Relaxed surfaces of Zr2NbC2 (C2/m)

Miller indices refer to the conventional cell with roughly a = 10.4 Å, b = 4.8 Å, c = 6.5 Å, beta = 111.6°. A slab's termination, or an adsorbate's site, needn't be the most stable one. Unless it was free, the lattice is the bulk crystal's, which may come from another functional.

A (010) slab (16 C, 8 Nb and 16 Zr atoms), relaxed in RPBE:
40
Lattice="6.5043 0 0 -2.6361 9.7164 0 0 0 22.1593" pbc="T T F"
C 0.092 1.642 7.469
C 3.627 4.85 7.477
C 0.241 4.866 7.477
C 3.776 8.075 7.469
Zr 4.959 0.113 7.611
Zr 1.844 3.242 7.617
Zr 2.024 6.474 7.617
Zr -1.09 9.603 7.611
Nb 5.255 3.384 7.665
Nb -1.387 6.332 7.665
Nb 3.225 1.494 9.793
Nb 0.643 8.222 9.793
C 4.844 0.024 9.889
Zr 0.086 1.626 9.924
C 1.854 3.223 9.882
Zr 3.518 4.764 9.918
Zr 0.35 4.953 9.918
C 2.014 6.493 9.882
Zr 3.782 8.09 9.924
C -0.976 9.693 9.889
Zr 4.92 0.095 12.241
Zr 1.848 3.232 12.235
Zr 2.02 6.484 12.235
Zr -1.052 9.622 12.241
C 0.08 1.635 12.277
C 3.594 4.834 12.27
C 0.274 4.882 12.27
C 3.789 8.081 12.277
Nb 5.213 3.364 12.366
Nb -1.345 6.352 12.366
Nb 3.183 1.474 14.494
Zr 0.09 1.616 14.542
Zr 3.48 4.745 14.549
Zr 0.388 4.972 14.549
Zr 3.778 8.101 14.542
Nb 0.685 8.243 14.494
C 4.812 0.008 14.683
C 1.842 3.216 14.69
C 2.026 6.5 14.69
C -0.943 9.708 14.683

A (010) slab with H added as an adsorbate (16 C, 1 H, 8 Nb and 16 Zr atoms), relaxed in RPBE with the first 20 atoms held:
41
Lattice="6.5043 0 0 -2.6361 9.7164 0 0 0 22.1593" pbc="T T F"
C 0.092 1.642 6.219
C 3.627 4.85 6.227
C 0.241 4.866 6.227
C 3.776 8.075 6.219
Zr 4.959 0.113 6.361
Zr 1.844 3.242 6.367
Nb 5.255 3.384 6.415
Nb -1.387 6.332 6.415
Zr 2.024 6.474 6.367
Zr -1.09 9.603 6.361
Nb 3.225 1.494 8.543
Nb 0.643 8.222 8.543
C 4.844 0.024 8.639
C 1.854 3.223 8.632
C 2.014 6.493 8.632
C -0.976 9.693 8.639
Zr 0.086 1.626 8.674
Zr 3.518 4.764 8.668
Zr 0.35 4.953 8.668
Zr 3.782 8.09 8.674
Zr 4.924 0.1 10.987
C 0.081 1.639 11.027
Zr 1.852 3.235 10.996
C 3.597 4.838 11.045
C 0.271 4.879 11.045
Zr 2.016 6.481 10.996
C 3.787 8.078 11.027
Zr -1.055 9.616 10.988
Nb 5.213 3.368 11.08
Nb -1.345 6.348 11.08
Nb 3.169 1.472 13.237
Nb 0.699 8.245 13.237
Zr 0.087 1.615 13.288
Zr 3.782 8.102 13.288
C 4.814 0.014 13.422
Zr 3.519 4.746 13.361
Zr 0.349 4.971 13.361
C -0.945 9.703 13.423
C 1.84 3.207 13.456
C 2.029 6.509 13.456
H -1.318 4.865 14.617

A (010) slab with H added as an adsorbate (16 C, 1 H, 8 Nb and 16 Zr atoms), relaxed in RPBE with the first 20 atoms held:
41
Lattice="6.5043 0 0 -2.6361 9.7164 0 0 0 22.1593" pbc="T T F"
C 0.092 1.642 6.219
C 3.627 4.85 6.227
C 0.241 4.866 6.227
C 3.776 8.075 6.219
Zr 4.959 0.113 6.361
Zr 1.844 3.242 6.367
Nb 5.255 3.384 6.415
Nb -1.387 6.332 6.415
Zr 2.024 6.474 6.367
Zr -1.09 9.603 6.361
Nb 3.225 1.494 8.543
Nb 0.643 8.222 8.543
C 4.844 0.024 8.639
C 1.854 3.223 8.632
C 2.014 6.493 8.632
C -0.976 9.693 8.639
Zr 0.086 1.626 8.674
Zr 3.518 4.764 8.668
Zr 0.35 4.953 8.668
Zr 3.782 8.09 8.674
Zr 4.929 0.095 11.001
C 0.086 1.633 11.037
Zr 1.844 3.237 10.988
C 3.588 4.833 11.028
C 0.266 4.887 11.033
Nb -1.362 6.335 11.024
Zr 2.012 6.493 10.996
C 3.792 8.076 11.038
Zr -1.04 9.605 10.992
Nb 5.211 3.367 11.117
Nb 3.199 1.465 13.255
Zr 0.1 1.614 13.3
Zr 3.46 4.722 13.315
Zr 0.368 5.038 13.319
Zr 3.837 8.082 13.311
Nb 0.688 8.218 13.336
C 1.703 0.005 13.419
C 4.833 0.011 13.448
C 1.838 3.219 13.438
C 2.066 6.498 13.446
H -0.768 6.882 14.107

A (010) slab with N added as an adsorbate (16 C, 1 N, 8 Nb and 16 Zr atoms), relaxed in RPBE with the first 20 atoms held:
41
Lattice="6.5043 0 0 -2.6361 9.7164 0 0 0 22.1593" pbc="T T F"
C 0.092 1.642 6.219
C 3.627 4.85 6.227
C 0.241 4.866 6.227
C 3.776 8.075 6.219
Zr 4.959 0.113 6.361
Zr 1.844 3.242 6.367
Nb 5.255 3.384 6.415
Nb -1.387 6.332 6.415
Zr 2.024 6.474 6.367
Zr -1.09 9.603 6.361
Nb 3.225 1.494 8.543
Nb 0.643 8.222 8.543
C 4.844 0.024 8.639
C 1.854 3.223 8.632
C 2.014 6.493 8.632
C -0.976 9.693 8.639
Zr 0.086 1.626 8.674
Zr 3.518 4.764 8.668
Zr 0.35 4.953 8.668
Zr 3.782 8.09 8.674
Zr 4.898 0.103 10.99
C 0.072 1.634 11.034
Zr 1.857 3.226 10.994
C 3.605 4.844 11.044
C 0.274 4.876 11.025
Zr 2.016 6.492 10.972
C 3.763 8.082 11.036
Zr -1.065 9.611 10.985
Nb 5.216 3.358 11.075
Nb -1.328 6.369 11.16
Nb 0.552 8.15 13.242
Nb 3.142 1.424 13.261
Zr 0.053 1.61 13.297
Zr 3.522 4.816 13.304
Zr 0.391 4.989 13.3
Zr 3.754 8.081 13.295
N -1.228 6.444 13.356
C 2.013 6.496 13.416
C -1.004 9.709 13.428
C 4.748 0.018 13.453
C 1.881 3.179 13.493

A (11-1) slab (12 C, 6 Nb and 12 Zr atoms), relaxed in r2SCAN:
30
Lattice="5.7301 0 0 1.545 6.8448 0 0 0 25.751" pbc="T T F"
Zr 0.484 1.807 7.709
Zr 3.241 3.411 8.307
C 7.048 6.695 8.339
C 2.318 1.422 8.765
Nb 6.251 4.797 8.837
C 5.146 2.882 9.318
Nb 3.04 6.332 9.365
Zr 4.165 0.882 9.945
C 2.241 4.404 10.041
Zr 1.362 2.392 10.717
Zr 4.178 3.916 11.303
C 3.32 1.932 11.968
Zr 1.347 5.412 11.981
C 6.091 3.432 12.572
Nb 2.631 0.011 12.665
Nb 5.099 1.557 13.086
C 3.184 4.981 13.179
Zr 2.198 3.001 13.77
C 5.955 6.481 13.783
Zr 5.097 4.497 14.448
Zr 2.183 6.021 15.034
C 1.303 4.009 15.71
Zr 3.565 0.686 15.806
Nb 0.505 2.081 16.386
C 4.129 5.531 16.433
Nb 3.024 3.616 16.914
C 5.412 0.146 16.986
C 2.227 1.718 17.412
Zr 6.034 5.002 17.444
Zr 3.061 6.606 18.042

A (201) slab (16 C, 8 Nb and 16 Zr atoms), relaxed in r2SCAN:
40
Lattice="4.7621 0 0 -2.3811 9.7023 0 0 0 27.2339" pbc="T T F"
Nb 2.381 7.873 7.598
C 0 0.095 7.964
Zr 2.381 0.221 8.295
C 2.381 2.369 8.595
Zr 0 2.33 8.807
C 0 4.63 9.037
Zr 2.381 4.593 9.076
Zr 0 6.813 9.476
C 2.381 7.01 9.457
Nb 2.381 9.115 10.14
Nb 2.381 2.041 10.774
C 2.381 4.146 11.257
Zr 0 4.295 11.347
C 0 6.488 11.737
Zr 2.381 6.48 11.744
Zr 0 8.805 12.231
C 2.381 8.805 12.235
Zr 0 1.297 12.728
C 2.381 1.428 12.803
Nb 2.381 3.515 13.343
Nb 0 6.187 13.891
C 0 8.274 14.431
Zr 2.381 8.405 14.506
C 0 0.897 14.999
Zr 2.381 0.897 15.003
Zr 0 3.222 15.49
C 2.381 3.214 15.496
Zr 2.381 5.407 15.887
C 0 5.556 15.977
Nb 0 7.661 16.46
Nb 0 0.587 17.093
C 0 2.692 17.777
Zr 2.381 2.889 17.758
Zr 0 5.109 18.158
C 2.381 5.073 18.197
Zr 2.381 7.373 18.427
C 0 7.333 18.639
Zr 0 9.481 18.939
C 2.381 9.608 19.27
Nb 0 1.829 19.636

A (20-1) slab (12 C, 6 Nb and 12 Zr atoms), relaxed in r2SCAN:
30
Lattice="4.7621 0 0 2.3811 6.6006 0 0 0 27.2047" pbc="T T F"
C 4.762 1.183 7.695
C 4.762 5.389 7.696
Zr 2.381 1.087 7.837
Zr 2.381 5.486 7.833
Nb 4.762 3.294 8.147
Zr 4.762 1.094 10.03
C 2.381 1.117 10.108
Nb 2.381 3.302 10.141
C 2.381 5.471 10.086
Zr 4.762 5.497 10.118
Nb 2.381 1.132 12.227
C 2.381 3.257 12.389
Zr 2.381 5.509 12.425
C 4.762 5.541 12.447
Zr 4.762 3.249 12.542
Zr 4.762 5.552 14.663
Zr 2.381 3.292 14.78
C 4.762 3.26 14.758
C 2.381 5.544 14.816
Nb 4.762 1.068 14.978
C 4.762 1.084 17.097
C 2.381 3.33 17.119
Zr 4.762 3.304 17.087
Nb 2.381 5.499 17.064
Zr 2.381 1.106 17.175
Nb 4.762 5.507 19.058
Zr 4.762 1.113 19.368
Zr 2.381 3.315 19.371
C 2.381 1.018 19.51
C 4.762 3.412 19.509

A (021) slab (20 C, 10 Nb and 20 Zr atoms), relaxed in r2SCAN:
50
Lattice="7.017 0 0 2.8777 9.5668 0 0 0 25.6312" pbc="T T F"
Nb 4.05 1.708 7.594
C 4.05 3.636 7.88
Zr 8.771 8.599 7.971
C 5.969 1.276 8.19
Zr 3.869 5.942 8.328
C 3.874 8.322 8.537
Zr 6.072 3.595 8.773
Zr 1.085 0.955 9.031
C 5.99 5.969 8.98
Nb 5.908 8.071 9.199
Nb 8.023 6.06 9.678
Zr 3.082 3.406 10.032
C 7.982 8.134 10.026
Zr 5.138 0.885 10.442
C 3.059 5.65 10.373
C 5.215 3.226 10.82
Zr 3.148 7.997 10.827
C 0.272 0.759 11.195
Zr 5.239 5.436 11.206
Nb 7.273 2.886 11.478
Nb 2.301 0.831 11.938
C 2.276 2.955 12.234
Zr 7.187 7.894 12.259
C 4.346 0.527 12.629
Zr 2.269 5.29 12.607
Zr 4.394 2.878 13.024
C 2.317 7.642 13.002
Zr 6.493 0.274 13.372
C 4.387 5.213 13.397
Nb 4.361 7.338 13.693
Nb 6.407 5.283 14.154
Zr 1.424 2.733 14.425
C 6.39 7.409 14.437
Zr 3.515 0.172 14.804
C 8.465 4.943 14.812
Zr 8.542 7.283 15.189
C 3.604 2.518 15.259
C 5.698 0.034 15.606
Zr 3.581 4.762 15.599
Nb 5.657 2.108 15.953
Nb 0.755 0.097 16.432
Zr 5.578 7.213 16.601
C 0.673 2.2 16.651
Zr 7.608 4.574 16.858
C 5.666 9.413 17.094
Zr 2.794 2.226 17.304
C 7.711 6.892 17.441
Zr 7.786 9.137 17.66
C 2.612 4.533 17.751
Nb 2.613 6.46 18.037

A (31-2) slab (20 C, 10 Nb and 20 Zr atoms), relaxed in r2SCAN:
50
Lattice="7.017 0 0 0.3543 8.8354 0 0 0 27.7948" pbc="T T F"
Zr 1.884 1.14 7.728
C 6.836 1.687 8.191
Nb 4.764 2.04 8.578
C 2.697 2.894 8.69
Zr 0.576 3.639 9.094
Zr 4.402 7.992 9.218
C 2.253 8.617 9.424
Nb 6.863 0.37 9.816
Zr 3.487 4.628 10.014
C 4.794 0.947 10.34
C 1.39 5.312 10.411
Zr 2.611 1.589 10.799
Nb 6.376 5.901 10.893
C 4.31 6.62 10.962
Zr 2.152 7.322 11.273
Zr 5.597 2.76 11.624
C 3.44 3.491 11.921
Nb 1.376 4.165 12.185
Zr 5.101 8.518 12.298
C 2.609 0.292 12.738
C 6.38 4.732 12.686
Zr 4.249 5.366 13.11
Nb 0.582 0.837 13.272
C 5.569 1.562 13.515
Zr 3.416 2.283 13.824
Zr 7.187 6.543 13.971
C 5.034 7.264 14.28
Nb 3.004 7.989 14.523
Zr 6.354 3.46 14.685
C 4.223 4.094 15.109
C 0.977 8.534 15.056
Zr 5.502 0.308 15.497
Nb 2.21 4.661 15.609
C 7.163 5.335 15.874
Zr 5.006 6.066 16.171
Zr 1.434 1.504 16.522
C 6.293 2.206 16.833
Nb 4.227 2.925 16.902
Zr 0.975 7.237 16.995
C 2.196 3.514 17.383
C 5.809 7.88 17.455
Zr 7.116 4.198 17.781
Nb 3.74 8.457 17.978
C 1.333 0.209 18.37
Zr 6.201 0.834 18.577
Zr 3.01 5.187 18.701
C 0.889 5.932 19.105
Nb 5.839 6.787 19.216
C 3.767 7.139 19.603
Zr 1.702 7.686 20.066

A (22-3) slab (28 C, 14 Nb and 28 Zr atoms), relaxed in r2SCAN:
70
Lattice="5.7301 0 0 1.1111 16.2404 0 0 0 27.5359" pbc="T T F"
Zr 5.769 11.912 7.72
Zr 2.697 13.553 7.946
Nb 5.773 14.878 8.28
C 5.057 10.123 8.756
C 1.884 11.745 8.85
C 4.699 13.335 9.093
Zr 4.225 5.244 9.295
C 1.735 14.943 9.363
Zr 1.257 6.945 9.509
Nb 4.262 8.412 9.697
Nb 1.043 10.025 9.847
Zr 3.729 11.509 10.113
C 3.529 3.482 10.354
C 6.06 5.115 10.413
C 3.158 6.659 10.616
Zr 0.905 13.078 10.599
Zr 3.721 14.761 10.743
Zr 5.514 0.13 11.027
C 5.986 8.308 10.967
Nb 2.747 1.75 11.301
Nb 5.24 3.361 11.439
Zr 2.181 4.85 11.677
C 2.886 13.01 11.846
Zr 5.107 6.513 12.086
C 5.662 14.632 12.085
C 1.637 0.05 12.236
Zr 2.193 8.139 12.3
C 4.435 1.64 12.509
Zr 5.109 9.754 12.613
Nb 2.211 11.309 12.968
Nb 4.665 12.928 13.037
Zr 1.763 14.472 13.345
C 1.333 6.363 13.403
C 4.11 7.964 13.647
Zr 4.656 16.101 13.643
Zr 0.661 1.468 13.893
C 1.207 9.605 13.889
C 3.984 11.206 14.133
Zr 3.554 3.097 14.191
Nb 0.652 4.641 14.498
Nb 3.106 6.26 14.568
Zr 5.938 7.815 14.922
C 6.613 15.929 15.026
Zr 3.124 9.43 15.236
C 2.568 1.279 15.299
Zr 5.94 11.056 15.449
C 5.386 2.937 15.451
C 2.431 4.559 15.69
Zr 3.136 12.719 15.859
Nb 5.807 14.208 16.097
Nb 2.57 15.819 16.235
Zr 4.422 1.199 16.508
C 5.062 9.261 16.569
Zr 1.596 2.808 16.793
Zr 4.412 4.491 16.937
C 2.159 10.91 16.92
C 4.987 12.454 17.123
C 1.788 14.087 17.182
Zr 1.588 6.06 17.423
Nb 4.274 7.544 17.688
Nb 1.055 9.157 17.839
Zr 4.06 10.624 18.027
C 3.582 2.626 18.173
Zr 1.092 12.325 18.24
C 0.618 4.234 18.443
C 3.433 5.824 18.686
C 5.99 7.446 18.78
Nb 5.274 2.691 19.256
Zr 2.62 4.016 19.59
Zr 5.278 5.657 19.816

A (510) slab (24 C, 12 Nb and 24 Zr atoms), relaxed in r2SCAN:
60
Lattice="6.4566 0 0 1.958 12.8479 0 0 0 25.7675" pbc="T T F"
Zr 1.95 7.139 7.909
Nb 5.174 6.84 8.088
Zr 6.927 4.316 8.265
C 5.67 2.539 8.372
C 4.884 12.823 8.573
Zr 3.886 3.967 8.748
C 2 9.043 8.8
Zr 1.286 1.378 8.927
C 3.56 6.299 9.237
Nb 4.599 1.007 9.27
C 6.778 6.377 9.28
Zr 1.904 11.195 9.661
Nb 5.151 11.18 9.725
C 1.871 3.438 9.785
Zr 6.835 8.497 10.195
Zr 3.512 8.443 10.317
C 6.403 0.571 10.487
Nb 5.195 5.724 10.689
Zr 1.874 5.63 10.76
C 3.55 10.667 11.08
C 6.746 10.656 11.094
Zr 6.452 2.832 11.34
Nb 3.18 2.728 11.471
C 1.891 7.831 11.736
Zr 4.862 0.004 12.03
Zr 3.487 12.812 12.031
C 6.506 5.021 12.23
Nb 5.184 10.103 12.475
Zr 1.854 10.04 12.612
C 1.668 2.174 12.861
C 4.788 2.239 12.907
Zr 6.561 7.221 13.156
Nb 3.231 7.158 13.293
C 1.908 12.239 13.537
Zr 1.594 4.409 13.737
Zr 4.927 4.449 13.736
C 6.523 9.43 14.031
Nb 3.277 1.685 14.296
Zr 6.461 1.581 14.427
C 1.669 6.605 14.674
C 4.865 6.594 14.688
Zr 6.54 11.63 15.008
Nb 3.219 11.536 15.078
C 6.51 3.842 15.28
Zr 4.903 8.818 15.451
Zr 1.58 8.763 15.572
C 4.586 0.974 15.983
Nb 3.264 6.081 16.043
Zr 6.511 6.066 16.106
Nb 1.858 3.406 16.498
C 8.093 10.884 16.487
C 4.854 10.962 16.53
Zr 5.17 3.035 16.841
Zr 2.571 0.446 17.02
C 6.414 8.218 16.967
C 3.531 4.437 17.194
C 0.787 1.874 17.395
Zr 5.986 0.096 17.503
Nb 3.241 10.42 17.679
Zr 6.465 10.121 17.859

A (310) slab (32 C, 16 Nb and 32 Zr atoms), relaxed in r2SCAN:
80
Lattice="8.8425 0 0 -2.8593 12.5927 0 0 0 25.6929" pbc="T T F"
C -0.107 3.586 8.114
C -1.538 9.883 8.116
C 2.916 1.422 8.438
C 1.485 7.717 8.438
Zr 4.918 0.63 8.707
Zr 3.488 6.926 8.708
Zr 0.785 5.452 8.79
Zr -0.644 11.749 8.79
Nb 7.003 2.885 8.9
Zr 6.448 6.083 8.944
Nb 5.571 9.183 8.897
Zr 5.018 12.38 8.944
Nb 1.079 2.138 9.011
Nb -0.351 8.433 9.012
Zr 3.805 3.485 9.123
Zr 2.374 9.781 9.123
C 5.87 4.285 10.115
C 2.68 5.31 10.057
C 4.44 10.581 10.115
C 1.251 11.605 10.056
C 0.835 0.196 10.16
C 6.632 1.152 10.175
C -0.594 6.492 10.159
C 5.203 7.449 10.175
Nb 5.448 2.494 11.348
Nb 4.019 8.79 11.348
Zr 2.813 0.642 11.433
Zr 1.384 6.938 11.433
Zr -0.348 1.538 11.544
Nb 1.958 3.807 11.547
Zr 4.565 5.719 11.462
Zr -1.778 7.834 11.544
Nb 0.528 10.103 11.547
Zr 3.135 12.015 11.462
Zr 7.689 4.761 11.563
Zr 6.259 11.058 11.563
C 4.745 1.033 12.752
C 1.575 2.061 12.844
C 0.822 5.1 12.794
C 3.315 7.329 12.752
C 0.146 8.357 12.844
C -0.608 11.396 12.794
C 6.494 6.127 12.886
C 5.064 12.424 12.886
Zr 3.55 2.399 14.075
Nb 0.439 3.353 14.091
Zr 2.745 5.623 14.095
Zr 2.121 8.695 14.075
Nb -0.991 9.649 14.091
Zr 1.315 11.919 14.095
Zr 1.013 0.222 14.206
Zr 6.675 1.442 14.176
Zr -0.416 6.518 14.205
Zr 5.245 7.738 14.176
Nb 5.791 4.667 14.29
Nb 4.361 10.963 14.29
C 2.991 0.668 15.479
C 5.37 2.876 15.523
C 4.607 6.009 15.463
C 1.561 6.964 15.479
C 3.94 9.172 15.523
C 3.178 12.305 15.463
C -0.283 1.851 15.581
C -1.713 8.147 15.581
Zr 7.434 3.675 16.515
Zr 6.005 9.972 16.515
Nb 1.318 5.023 16.627
Nb -0.112 11.319 16.627
Zr 4.792 1.077 16.694
Nb 4.236 4.275 16.738
Zr 3.362 7.374 16.694
Nb 2.807 10.571 16.738
Zr 1.611 1.707 16.848
Zr 0.181 8.004 16.848
Zr 7.751 0.234 16.93
Zr 6.322 6.53 16.931
C -0.519 5.738 17.201
C -1.948 12.035 17.202
C 2.504 3.574 17.523
C 1.075 9.87 17.523
